Relaxed surfaces of CeNiB2O6 (R-3)

Miller indices refer to the conventional cell with roughly a = 4.9 Å, c = 15.9 Å. A slab's termination, or an adsorbate's site, needn't be the most stable one. Unless it was free, the lattice is the bulk crystal's, which may come from another functional.

A (10-14) slab (12 B, 6 Ce, 6 Ni and 36 O atoms), relaxed in r2SCAN+U with the first 24 atoms held:
60
Lattice="4.8269 0 0 0 7.6642 0 0 0 31.7328" pbc="T T F"
O 3.177 1.218 12.291
O 1.804 5.007 12.466
O 0.609 2.529 13.529
O 4.064 6.318 13.703
B 0 3.457 14.342
Ce 2.413 1.456 14.432
O 3.454 3.491 14.436
Ni 2.413 5.288 14.432
O 1.372 7.086 14.427
B 0 7.119 14.522
O 0.763 4.258 15.16
O 4.218 0.383 15.335
O 3.022 5.569 16.398
O 1.65 1.694 16.573
B 2.413 6.497 17.211
Ni 0 0.664 17.301
O 3.786 2.462 17.297
Ce 0 4.496 17.301
O 1.041 6.531 17.305
B 2.413 2.495 17.391
O 3.177 7.298 18.029
O 1.804 3.423 18.204
O 0.609 0.945 19.267
O 4.064 4.734 19.442
O 0.577 3.939 7.943
O 3.623 0.549 7.987
O 3.353 5.028 8.538
O 1.119 0.932 8.633
B 4.733 4.964 8.575
Ce 2.329 2.858 8.677
B 4.58 1.082 8.768
Ni 2.324 6.892 8.783
O 0.62 5.878 9.344
O 4.141 2.031 9.708
O 2.963 7.119 10.692
O 1.683 3.299 10.802
B 2.396 0.421 11.494
O 1.026 0.485 11.583
Ni 0.002 2.284 11.579
B 2.431 4.101 11.636
O 3.806 4.092 11.571
Ce 0.029 6.096 11.552
B 4.809 1.851 20.097
O 1.388 5.467 20.15
O 3.435 1.86 20.162
Ni 2.411 3.668 20.154
B 0.017 5.531 20.239
Ce 2.384 7.52 20.181
O 0.731 2.653 20.93
O 4.277 6.497 21.041
O 3.1 3.921 22.024
O 1.794 0.074 22.389
B 2.66 4.869 22.965
Ni 0.09 6.724 22.95
Ce 0.085 3.094 23.056
O 1.295 5.019 23.1
O 3.888 0.924 23.196
B 2.508 0.988 23.158
O 3.618 5.402 23.746
O 1.837 2.013 23.789
